Relaxed crystal structures

CeAuIn (P-62m), relaxed in PBE:
{"group": "P-62m", "cell": {"a": 7.75, "c": 4.3}, "sites": [["Ce", "3f", 0.5865, 0, 0], ["In", "3g", 0.2498, 0, 0.5], ["Au", "1a", 0, 0, 0], ["Au", "2d", "1/3", "2/3", 0.5]]}
